Relaxed point defects in ZnGeAs2 (I-42d)

Each is one defect in a periodic cell, named by the atoms that it adds and removes. Nearby atoms may have rearranged, and its site needn't be the most stable one. Unless it was free, the lattice is the bulk crystal's, which may come from another functional.

Li in place of one Zn atom (As48Ge24LiZn23, charge -1), relaxed in r2SCAN:
96
Lattice="-8.5094 -8.5094 -5.5996 8.5094 -8.5094 -5.5996 5.673 -5.673 11.1993" pbc="T T T"
As 1.441 -15.611 -9.82
Zn 0.026 -14.206 -8.424
As 1.424 -18.43 -7.016
As -4.233 -12.778 -6.996
As 1.414 -12.763 -7.005
Zn 2.833 -19.846 -5.604
Zn 2.827 -14.196 -5.606
Ge 5.671 -11.352 -5.571
Ge -5.666 -11.348 -5.629
Ge 0.002 -11.347 -5.601
Zn -2.847 -8.516 -5.6
Zn 2.846 -8.51 -5.598
Li 8.508 -8.509 -5.599
As 4.267 -18.424 -4.212
As 1.402 -15.609 -4.207
As -1.413 -12.766 -4.198
As 4.241 -12.784 -4.203
As -4.268 -9.933 -4.201
As 1.412 -9.928 -4.201
As 7.067 -9.92 -4.219
As -1.416 -7.095 -4.205
As 4.265 -7.091 -4.201
Zn 2.835 -17.02 -2.804
Ge 0.002 -14.183 -2.795
Ge 5.671 -14.179 -2.796
Zn 2.834 -11.352 -2.798
Zn -2.84 -11.343 -2.802
Zn 8.485 -11.326 -2.824
Ge -5.67 -8.48 -2.804
Ge 0.002 -8.506 -2.795
Ge 5.672 -8.538 -2.805
Zn -2.831 -5.663 -2.802
Zn 2.843 -5.677 -2.802
As 4.266 -21.252 -1.379
As -1.424 -15.59 -1.397
As 4.259 -15.6 -1.399
As 1.414 -12.77 -1.392
As 7.095 -12.767 -1.405
As -1.415 -9.921 -1.398
As 4.242 -9.922 -1.392
As -4.242 -7.091 -1.401
As 1.414 -7.09 -1.396
As 7.091 -7.106 -1.414
As -1.419 -4.244 -1.398
Zn 5.673 -17.031 0.005
Ge -2.836 -14.177 0.013
Ge 2.835 -14.193 0.002
Ge 8.505 -14.182 0
Zn -0.011 -11.351 0.013
Zn 5.668 -11.351 -0.004
Ge -2.83 -8.497 -0.001
Ge 2.827 -8.512 0.004
Ge 8.506 -8.518 -0.014
Zn 0 -5.661 0.006
Zn 5.686 -5.692 0
As 4.243 -18.452 1.392
As 1.419 -15.598 1.409
As 7.1 -15.609 1.4
As -1.431 -12.761 1.417
As 4.244 -12.767 1.399
As 9.923 -12.767 1.396
As 1.417 -9.926 1.408
As 7.093 -9.931 1.393
As -1.418 -7.088 1.405
As 4.244 -7.095 1.403
As 1.431 -4.242 1.396
Ge 2.841 -17.03 2.797
Ge 8.521 -17.016 2.812
Zn -0.022 -14.207 2.828
Zn 5.673 -14.19 2.795
Zn 11.364 -14.153 2.821
Ge -2.864 -11.341 2.813
Ge 2.831 -11.35 2.81
Ge 8.511 -11.342 2.799
Zn -0.005 -8.511 2.814
Zn 5.674 -8.513 2.8
Ge 2.836 -5.662 2.801
As 4.251 -15.608 4.197
As 9.939 -15.606 4.205
As 1.41 -12.754 4.206
As 7.094 -12.767 4.192
As -1.418 -9.938 4.204
As 4.254 -9.934 4.2
As 9.905 -9.912 4.2
As 1.424 -7.082 4.2
As 4.257 -4.257 4.204
Ge 5.674 -11.356 5.594
Ge 0.005 -11.337 5.631
Ge 11.335 -11.344 5.571
Zn 2.854 -8.49 5.606
Zn 8.496 -8.504 5.611
As 1.431 -9.905 6.995
As 7.078 -9.943 6.994
As 4.271 -7.087 7.015
Ge 5.7 -8.509 8.412
As 7.078 -7.112 9.82

Te in place of one As atom (As23Ge12TeZn12, charge -1), relaxed in r2SCAN:
48
Lattice="2.8365 -8.5094 -5.5996 2.8365 8.5094 -5.5996 8.5094 -2.8365 5.5996" pbc="T T T"
Zn 5.592 -2.815 -8.438
Zn 5.632 2.821 -8.35
Ge 8.503 -0.104 -8.324
As 4.096 -4.19 -7.027
As 4.248 1.391 -6.954
As 7.086 -1.511 -6.946
Ge 6.432 -4.748 -6.474
Ge 5.702 -0.03 -5.608
Ge 11.357 -0.019 -5.591
Zn 2.843 2.826 -5.555
Ge 5.645 5.632 -5.606
Zn 8.534 -2.898 -5.475
Te 4.439 -6.988 -4.331
As 7.165 1.385 -4.259
As 12.731 -4.23 -4.248
As 4.266 -1.407 -4.186
As 9.952 -1.415 -4.166
As 4.28 4.226 -4.159
As 7.047 -4.284 -4.102
Zn 8.529 -5.665 -2.782
Ge 5.684 -2.822 -2.792
Ge 11.353 -2.843 -2.791
Zn 2.838 0.02 -2.809
Zn 8.507 -0.018 -2.778
Ge 5.731 2.725 -2.839
Ge 11.338 2.818 -2.796
Zn 8.482 5.629 -2.801
As 9.898 -9.933 -1.433
As 7.124 -7.138 -1.414
As 4.262 -4.249 -1.401
As 9.917 -4.232 -1.368
As 1.418 -1.435 -1.409
As 7.047 -1.386 -1.36
As 4.237 1.432 -1.41
As 9.933 1.405 -1.38
As 7.085 4.21 -1.397
Zn 5.716 -5.685 -0.053
Zn 11.3 5.662 -0.051
Ge 8.484 -2.814 -0.008
Zn 5.595 0.022 0.018
Ge 8.494 2.82 -0.018
Zn 11.307 -5.633 0.051
As 9.92 -7.103 1.423
As 7.097 -4.268 1.395
As 4.225 -1.46 1.41
As 9.882 -1.41 1.418
As 7.05 1.431 1.375
Ge 8.457 0.032 2.783

Te in place of one As atom (As23Ge12TeZn12, charge -3), relaxed in r2SCAN:
48
Lattice="2.8365 -8.5094 -5.5996 2.8365 8.5094 -5.5996 8.5094 -2.8365 5.5996" pbc="T T T"
Zn 5.744 -2.867 -8.305
Zn 5.314 3.067 -7.8
As 7.202 -1.271 -7.145
As 4.39 -4.37 -6.926
As 4.091 1.329 -6.713
Zn 8.475 -2.776 -5.691
Zn 2.963 -2.931 -5.584
Ge 5.782 -0.053 -5.615
Ge 5.696 -6.017 -5.399
As 7.125 -4.252 -4.255
As 7.275 1.402 -4.314
Te 3.278 -6.838 -4.172
As 12.745 -4.366 -4.184
As 4.326 -1.43 -4.188
As 9.993 -1.448 -4.202
As 4.359 4.286 -4.187
Ge 5.667 -8.09 -3.134
Ge 5.813 2.761 -2.923
Zn 8.541 -5.624 -2.803
Ge 5.741 -2.876 -2.845
Ge 11.385 -2.866 -2.775
Zn 2.966 0.041 -2.775
Zn 8.593 -0.013 -2.817
Zn 8.4 5.706 -2.843
As 9.819 -9.912 -1.487
As 4.415 1.479 -1.462
As 7.226 -7.135 -1.424
As 7.17 -1.457 -1.426
As 1.47 -1.385 -1.415
As 9.946 1.478 -1.403
As 7.095 4.229 -1.425
As 9.991 -4.309 -1.346
As 4.342 -4.217 -1.325
Zn 11.1 5.492 -0.204
Zn 5.879 -5.678 -0.079
Zn 5.706 -0.064 -0.074
Ge 2.91 -2.778 0.013
Ge 8.581 -2.83 0.011
Ge 8.454 2.79 0.014
Ge 8.593 -8.47 0.07
Zn 11.267 0.119 0.147
As 7.076 -4.157 1.417
As 4.251 -1.351 1.404
As 7.065 1.363 1.405
As 9.927 -1.391 1.486
As 9.979 -7.051 1.551
Ge 8.495 -5.573 2.756
Ge 8.512 0.026 2.866

Te in place of one As atom (As23Ge12TeZn12, charge -2, atomic moments summing to 0.6 μB), loosely relaxed in r2SCAN:
48
Lattice="2.8365 -8.5094 -5.5996 2.8365 8.5094 -5.5996 8.5094 -2.8365 5.5996" pbc="T T T"
Zn 5.565 -2.8 -8.482
Zn 5.638 2.846 -8.379
Ge 8.396 -0.097 -8.333
As 4.119 -4.168 -7.052
As 4.288 1.385 -6.969
As 7.03 -1.63 -6.884
Ge 6.464 -4.683 -6.468
Ge 5.706 -0.07 -5.595
Zn 2.865 2.805 -5.567
Ge 5.667 5.624 -5.601
Zn 2.822 -2.801 -5.542
Zn 8.557 -2.928 -5.418
Te 4.345 -6.906 -4.443
As 12.725 -4.195 -4.262
As 7.173 1.38 -4.261
As 4.253 -1.401 -4.156
As 9.962 -1.401 -4.165
As 4.277 4.22 -4.168
As 7.057 -4.316 -4.067
Ge 5.692 -2.823 -2.787
Ge 11.353 -2.826 -2.784
Zn 2.843 0.016 -2.76
Zn 8.512 -0.01 -2.776
Ge 5.737 2.725 -2.844
Ge 11.328 2.828 -2.799
Zn 8.437 5.646 -2.835
Zn 8.549 -5.689 -2.738
As 9.862 -9.937 -1.475
As 7.133 -7.168 -1.424
As 4.275 -4.262 -1.397
As 9.935 -4.23 -1.355
As 1.412 -1.455 -1.391
As 7.065 -1.389 -1.353
As 9.948 1.398 -1.372
As 4.249 1.453 -1.393
As 7.09 4.204 -1.391
Zn 5.748 -5.704 -0.066
Ge 8.529 -8.517 -0.005
Ge 8.493 -2.815 0.006
Zn 5.603 0.014 0.023
Ge 8.508 2.818 -0.018
As 9.912 -7.082 1.428
As 7.081 -4.262 1.396
As 4.203 -1.44 1.401
As 9.902 -1.418 1.431
As 7.065 1.43 1.38
Ge 8.464 0.023 2.785
Zn 8.441 -2.822 5.509

Te in place of one As atom (As47Ge24TeZn24, charge +1), relaxed in r2SCAN:
96
Lattice="-8.5094 -8.5094 -5.5996 8.5094 -8.5094 -5.5996 5.673 -5.673 11.1993" pbc="T T T"
Te 1.439 -15.601 -9.801
Zn -0.146 -14.056 -8.274
As -4.255 -12.761 -7.007
As 1.426 -12.739 -6.979
Ge 0.002 -17.016 -5.576
Zn 2.823 -14.19 -5.579
Ge 5.652 -11.369 -5.604
Ge -0.003 -11.329 -5.583
Zn 2.824 -8.506 -5.594
As 4.267 -18.431 -4.195
As 1.414 -15.608 -4.187
As -1.401 -12.774 -4.203
As 4.251 -12.775 -4.195
As -4.225 -9.962 -4.218
As 7.056 -9.965 -4.187
As 1.412 -9.923 -4.191
As -1.401 -7.089 -4.201
As 4.251 -7.091 -4.2
Zn 2.835 -17.025 -2.79
Ge 0.005 -14.183 -2.791
Ge 5.675 -14.182 -2.794
Zn -2.81 -11.369 -2.793
Zn 8.51 -11.367 -2.804
Zn 2.831 -11.347 -2.797
Ge 0.006 -8.504 -2.791
Ge 5.659 -8.509 -2.801
Zn -2.826 -5.687 -2.804
Zn 2.828 -5.672 -2.799
Ge -5.559 -8.65 -2.668
As 4.23 -21.245 -1.424
As -1.418 -15.593 -1.403
As 4.251 -15.594 -1.405
As 1.418 -12.767 -1.403
As 7.087 -12.767 -1.401
As 9.911 -9.971 -1.358
As -1.411 -9.922 -1.402
As 4.252 -9.924 -1.404
As -4.234 -7.091 -1.368
As 1.418 -7.09 -1.4
As 7.061 -7.116 -1.372
As -1.42 -4.252 -1.406
Zn 5.665 -16.996 0.007
Ge -2.832 -14.179 -0.006
Ge 2.836 -14.176 -0.006
Ge 8.507 -14.179 -0.005
Zn 0.006 -11.343 -0.004
Zn 5.673 -11.341 -0.004
Ge -2.81 -8.514 0.019
Ge 2.838 -8.503 -0.007
Zn 0.001 -5.67 -0.007
Zn 5.654 -5.668 0.019
Ge 2.83 -2.856 0.003
As 4.213 -18.405 1.383
As 1.415 -15.585 1.393
As 7.091 -15.589 1.397
As -1.419 -12.759 1.386
As 4.259 -12.766 1.384
As 9.911 -12.775 1.408
As 1.434 -9.927 1.387
As 7.092 -9.929 1.402
As -1.414 -7.078 1.399
As 4.243 -7.095 1.405
As 1.424 -4.265 1.4
Ge 2.817 -16.992 2.806
Ge 8.502 -16.996 2.8
Zn -0.009 -14.173 2.789
Zn 5.668 -14.176 2.803
Zn 11.334 -14.191 2.796
Ge -2.827 -11.348 2.787
Ge 2.865 -11.333 2.778
Ge 8.506 -11.344 2.805
Zn 0.028 -8.485 2.775
Zn 5.673 -8.505 2.802
Ge 2.842 -5.672 2.808
As 4.252 -15.598 4.2
As 9.922 -15.601 4.209
As 1.447 -12.76 4.165
As 7.091 -12.76 4.196
As -1.434 -9.88 4.159
As 4.26 -9.93 4.197
As 9.917 -9.928 4.201
As 1.426 -7.081 4.203
As 4.258 -4.256 4.2
Ge 0.115 -11.205 5.47
Zn 2.85 -14.168 5.607
Ge 5.676 -11.347 5.593
Ge 11.324 -11.344 5.602
Zn 2.864 -8.486 5.594
Zn 8.501 -8.504 5.603
Zn 2.851 -2.864 5.636
As 1.447 -9.892 7.013
As 7.086 -9.935 6.989
As 4.272 -7.078 7
Ge 5.672 -8.523 8.384
As 7.102 -7.118 9.775
Zn 5.531 -5.803 11.072

Te in place of one As atom (As47Ge24TeZn24, atomic moments summing to 0.6 μB), relaxed in r2SCAN:
96
Lattice="-8.5094 -8.5094 -5.5996 8.5094 -8.5094 -5.5996 5.673 -5.673 11.1993" pbc="T T T"
Te 1.421 -15.593 -9.812
Zn -0.15 -14.063 -8.278
As 1.421 -12.751 -6.983
Zn 2.819 -14.198 -5.587
Ge 5.647 -11.37 -5.603
Ge -0.005 -11.335 -5.593
Zn 2.821 -8.508 -5.6
As 4.251 -18.431 -4.198
As 1.408 -15.616 -4.192
As -1.411 -12.778 -4.211
As 4.239 -12.783 -4.197
As -4.231 -9.964 -4.22
As 7.054 -9.964 -4.191
As 1.41 -9.926 -4.193
As -1.416 -7.094 -4.201
As 4.244 -7.096 -4.203
Zn 2.829 -17.025 -2.792
Ge 0 -14.186 -2.8
Ge 5.667 -14.186 -2.798
Zn -2.813 -11.37 -2.807
Zn 8.51 -11.377 -2.821
Zn 2.827 -11.35 -2.798
Ge -0.001 -8.507 -2.798
Ge 5.654 -8.518 -2.805
Zn -2.833 -5.691 -2.799
Zn 2.83 -5.673 -2.802
Ge -5.576 -8.648 -2.679
As 4.244 -15.6 -1.404
As 1.407 -12.769 -1.4
As 7.082 -12.768 -1.404
As 9.898 -9.985 -1.364
As -1.422 -9.925 -1.409
As 4.247 -9.933 -1.404
As -4.241 -7.099 -1.366
As 1.413 -7.093 -1.403
As 7.055 -7.123 -1.373
As -1.425 -4.253 -1.405
As 4.249 -4.256 -1.412
Zn 5.664 -17.003 0.005
Ge -2.833 -14.178 -0.006
Ge 2.827 -14.181 -0.005
Ge 8.499 -14.186 -0.008
Zn 11.351 -11.373 0.029
Zn -0.004 -11.339 -0.007
Zn 5.669 -11.346 -0.008
Ge -2.816 -8.515 0.017
Ge 2.836 -8.506 -0.009
Ge 8.504 -8.52 0.013
Zn -0.006 -5.671 -0.016
Zn 5.652 -5.669 0.007
Ge 2.831 -2.853 -0.007
As 4.214 -18.412 1.385
As 1.4 -15.589 1.394
As 7.082 -15.595 1.401
As -1.424 -12.76 1.391
As 4.256 -12.772 1.388
As 9.904 -12.778 1.406
As 1.424 -9.929 1.388
As 7.082 -9.936 1.402
As -1.416 -7.08 1.404
As 4.245 -7.096 1.404
As 1.421 -4.27 1.389
Ge 2.813 -16.997 2.797
Ge 8.498 -17.003 2.799
Zn -0.015 -14.171 2.79
Zn 5.664 -14.179 2.803
Zn 11.319 -14.195 2.795
Ge -2.839 -11.346 2.781
Ge 2.861 -11.336 2.775
Ge 8.501 -11.349 2.803
Zn 0.025 -8.486 2.772
Zn 5.67 -8.508 2.8
Ge 2.84 -5.673 2.802
As 4.244 -15.603 4.2
As 9.912 -15.606 4.212
As 1.442 -12.765 4.164
As 7.082 -12.766 4.199
As 12.723 -12.742 4.164
As -1.446 -9.884 4.159
As 4.249 -9.925 4.203
As 9.91 -9.93 4.206
As 1.423 -7.088 4.202
As 7.084 -7.087 4.194
As 4.255 -4.255 4.201
Ge 0.11 -11.203 5.467
Zn 2.843 -14.173 5.603
Ge 5.667 -11.347 5.592
Ge 11.323 -11.348 5.598
Zn 2.855 -8.484 5.603
Zn 8.494 -8.503 5.598
As 1.444 -9.901 7.028
As 7.082 -9.937 6.993
As 4.264 -7.078 7.003
Ge 5.668 -8.52 8.385
As 7.092 -7.111 9.781
Zn 5.523 -5.791 11.072

Te in place of one As atom (As23Ge12TeZn12, charge +1), relaxed in HSE06:
48
Lattice="2.8365 -8.5094 -5.5996 2.8365 8.5094 -5.5996 8.5094 -2.8365 5.5996" pbc="T T T"
Zn 5.69 -2.846 -8.455
Ge 8.611 -0.133 -8.278
Zn 5.558 2.955 -8.272
As 4.23 -4.226 -7.035
As 7.067 -1.447 -6.971
As 4.244 1.365 -6.986
Ge 5.773 -5.531 -5.725
Zn 8.533 -2.86 -5.595
Zn 2.836 -2.793 -5.594
Ge 5.684 0.002 -5.591
Ge 11.362 -0.001 -5.58
Zn 8.511 2.832 -5.592
Ge 5.664 5.677 -5.603
Te 4.29 -7.091 -4.202
As 12.724 -4.271 -4.199
As 7.091 -4.231 -4.167
As 4.27 -1.395 -4.19
As 9.95 -1.422 -4.206
As 7.09 1.411 -4.202
As 4.28 4.235 -4.225
Zn 8.518 -5.681 -2.796
Ge 5.664 -2.812 -2.804
Ge 11.336 -2.842 -2.814
Zn 2.824 0.028 -2.806
Zn 8.511 -0.021 -2.805
Ge 5.696 2.84 -2.832
Zn 8.515 5.652 -2.811
As 9.9 -9.881 -1.432
As 7.115 -7.113 -1.369
As 4.275 -4.212 -1.376
As 9.915 -4.225 -1.404
As 1.424 -1.449 -1.425
As 7.079 -1.428 -1.392
As 9.927 1.426 -1.411
As 4.274 1.452 -1.429
As 7.099 4.223 -1.406
Zn 11.213 5.573 -0.128
Ge 8.5 -2.829 -0.009
Zn 5.673 0.028 0.007
Zn 11.336 -0.017 -0.011
Ge 8.51 2.82 -0.018
As 9.91 -7.062 1.392
As 7.112 -4.254 1.391
As 4.26 -1.438 1.385
As 9.897 -1.413 1.395
As 7.108 1.428 1.398
Ge 8.496 -5.675 2.785
Ge 8.507 0.004 2.777

Te in place of one As atom (As23Ge12TeZn12, atomic moments summing to 0.5 μB), loosely relaxed in HSE06:
48
Lattice="2.8365 -8.5094 -5.5996 2.8365 8.5094 -5.5996 8.5094 -2.8365 5.5996" pbc="T T T"
Zn 5.708 -2.784 -8.528
Zn 5.611 2.893 -8.344
Ge 8.505 -0.236 -8.222
As 4.177 -4.095 -7.178
As 4.27 1.358 -6.996
As 7.031 -1.588 -6.849
Ge 5.664 -5.426 -5.808
Ge 5.681 -0.034 -5.58
Zn 8.556 -2.925 -5.514
Te 4.386 -7.085 -4.251
As 12.727 -4.221 -4.251
As 7.067 -4.279 -4.163
As 4.247 -1.394 -4.175
As 9.967 -1.421 -4.197
As 7.09 1.406 -4.213
As 4.289 4.231 -4.241
Zn 8.468 -5.729 -2.768
Ge 5.667 -2.826 -2.819
Ge 11.34 -2.844 -2.811
Zn 2.817 0.043 -2.79
Zn 8.502 -0.027 -2.808
Ge 5.69 2.829 -2.837
As 9.906 -9.877 -1.459
As 7.082 -7.192 -1.368
As 4.273 -4.232 -1.402
As 9.888 -4.222 -1.418
As 1.428 -1.451 -1.415
As 7.044 -1.411 -1.39
As 9.934 1.422 -1.421
As 4.233 1.508 -1.427
As 7.1 4.22 -1.417
Ge 8.537 -8.517 0.011
Zn 5.684 -5.693 -0.016
Zn 11.334 -5.611 -0.013
Ge 2.851 -2.84 -0.009
Ge 8.482 -2.816 -0.024
Zn 11.346 -0.031 -0.022
Zn 5.606 0.051 0.012
Ge 8.514 2.827 -0.032
As 9.934 -7.077 1.39
As 7.117 -4.266 1.38
As 4.251 -1.453 1.409
As 9.884 -1.408 1.387
As 7.083 1.445 1.372
Ge 8.484 0.033 2.744
Ge 8.518 -5.681 2.773
Zn 5.68 -2.863 2.775
Zn 8.419 -2.867 5.473

Te in place of one As atom (As23Ge12TeZn12, charge -1), relaxed in HSE06:
48
Lattice="2.8365 -8.5094 -5.5996 2.8365 8.5094 -5.5996 8.5094 -2.8365 5.5996" pbc="T T T"
Zn 5.599 -2.837 -8.448
Zn 5.652 2.814 -8.376
Ge 8.496 -0.105 -8.33
As 4.096 -4.212 -7.029
As 7.075 -1.499 -6.956
As 4.264 1.37 -6.972
Ge 6.432 -4.745 -6.478
Ge 5.699 -0.035 -5.603
Ge 11.35 -0.02 -5.594
Zn 2.842 2.812 -5.577
Ge 5.645 5.63 -5.598
Zn 8.519 -2.906 -5.489
Zn 2.808 -2.79 -5.545
Te 4.502 -6.969 -4.341
As 7.146 1.381 -4.259
As 12.721 -4.232 -4.247
As 4.275 -1.396 -4.171
As 9.967 -1.428 -4.177
As 4.293 4.209 -4.166
As 7.019 -4.291 -4.107
Zn 8.513 -5.651 -2.77
Ge 5.683 -2.819 -2.792
Ge 11.352 -2.847 -2.793
Zn 2.829 0.032 -2.791
Zn 8.507 -0.036 -2.791
Ge 5.728 2.722 -2.838
Ge 11.339 2.819 -2.797
Zn 8.486 5.636 -2.797
As 9.904 -9.919 -1.421
As 7.11 -7.152 -1.411
As 4.256 -4.229 -1.407
As 9.918 -4.213 -1.361
As 1.414 -1.45 -1.396
As 7.044 -1.4 -1.356
As 4.239 1.448 -1.398
As 9.927 1.416 -1.39
As 7.079 4.193 -1.402
Zn 5.703 -5.678 -0.046
Ge 8.481 -2.81 -0.002
Zn 5.606 0.033 0.036
Ge 8.497 2.822 -0.02
As 9.905 -7.104 1.415
As 7.11 -4.266 1.397
As 4.211 -1.459 1.408
As 9.87 -1.405 1.416
As 7.066 1.449 1.389
Ge 8.451 0.026 2.782
Zn 8.482 -2.832 5.577

Te in place of one As atom (As23Ge12TeZn12, charge -3), relaxed in HSE06:
48
Lattice="2.8365 -8.5094 -5.5996 2.8365 8.5094 -5.5996 8.5094 -2.8365 5.5996" pbc="T T T"
Zn 5.736 -2.881 -8.306
Zn 5.33 3.053 -7.809
As 7.214 -1.268 -7.158
As 4.396 -4.395 -6.915
As 4.098 1.311 -6.704
Zn 8.483 -2.782 -5.692
Zn 2.968 -2.93 -5.583
Ge 5.784 -0.078 -5.622
Ge 5.675 -6.028 -5.387
As 7.102 -4.257 -4.269
As 7.259 1.403 -4.347
Te 3.255 -6.847 -4.189
As 12.735 -4.366 -4.189
As 4.332 -1.422 -4.174
As 10.015 -1.449 -4.201
As 4.378 4.281 -4.188
Ge 5.642 -8.079 -3.12
Ge 5.828 2.757 -2.937
Zn 8.517 -5.609 -2.78
Ge 5.749 -2.876 -2.85
Ge 11.404 -2.858 -2.779
Zn 8.578 -0.017 -2.839
Zn 2.961 0.067 -2.764
Zn 8.41 5.713 -2.844
As 9.822 -9.876 -1.49
As 4.418 1.525 -1.461
As 7.236 -7.18 -1.413
As 7.162 -1.46 -1.426
As 1.476 -1.406 -1.418
As 9.936 1.487 -1.405
As 7.097 4.211 -1.429
As 10.008 -4.285 -1.348
As 4.349 -4.2 -1.331
Zn 11.09 5.491 -0.221
Zn 5.892 -5.677 -0.088
Zn 5.696 -0.046 -0.073
Ge 2.917 -2.778 0.018
Ge 8.575 -2.834 -0.001
Ge 8.448 2.784 0.021
Ge 8.615 -8.47 0.096
Zn 11.262 0.108 0.15
As 7.103 -4.16 1.426
As 4.23 -1.338 1.417
As 7.058 1.376 1.423
As 9.893 -1.397 1.482
As 9.982 -7.045 1.562
Ge 8.5 -5.586 2.765
Ge 8.517 0.042 2.866

Te in place of one As atom (As23Ge12TeZn12, charge -2, atomic moments summing to 0.5 μB), relaxed in HSE06:
48
Lattice="2.8365 -8.5094 -5.5996 2.8365 8.5094 -5.5996 8.5094 -2.8365 5.5996" pbc="T T T"
Zn 5.572 -2.828 -8.497
Zn 5.666 2.823 -8.389
Ge 8.379 -0.08 -8.344
As 4.121 -4.187 -7.049
As 4.289 1.369 -6.973
As 7.024 -1.613 -6.903
Ge 6.462 -4.693 -6.472
Ge 5.699 -0.078 -5.602
Zn 2.855 2.798 -5.583
Ge 5.67 5.624 -5.603
Zn 2.827 -2.797 -5.538
Zn 8.538 -2.919 -5.433
Te 4.423 -6.865 -4.463
As 12.713 -4.206 -4.274
As 7.142 1.374 -4.266
As 9.991 -1.411 -4.172
As 4.301 4.207 -4.177
As 7.028 -4.32 -4.078
As 4.269 -1.396 -4.145
Ge 5.694 -2.824 -2.783
Ge 11.363 -2.839 -2.785
Zn 2.83 0.029 -2.756
Zn 8.51 -0.028 -2.797
Ge 5.726 2.716 -2.834
Ge 11.338 2.826 -2.795
Zn 8.451 5.656 -2.826
Zn 8.524 -5.676 -2.734
As 9.873 -9.92 -1.455
As 7.121 -7.177 -1.418
As 4.275 -4.251 -1.401
As 9.936 -4.215 -1.356
As 1.409 -1.459 -1.379
As 7.064 -1.398 -1.353
As 9.937 1.411 -1.383
As 4.242 1.459 -1.376
As 7.078 4.195 -1.398
Ge 8.531 -8.507 -0.004
Zn 5.734 -5.7 -0.049
Ge 8.49 -2.817 0.002
Zn 5.606 0.018 0.045
Ge 8.498 2.817 -0.026
As 9.91 -7.092 1.436
As 7.105 -4.26 1.406
As 4.181 -1.442 1.408
As 9.877 -1.411 1.424
As 7.077 1.44 1.393
Ge 8.462 0.022 2.791
Zn 8.466 -2.802 5.547
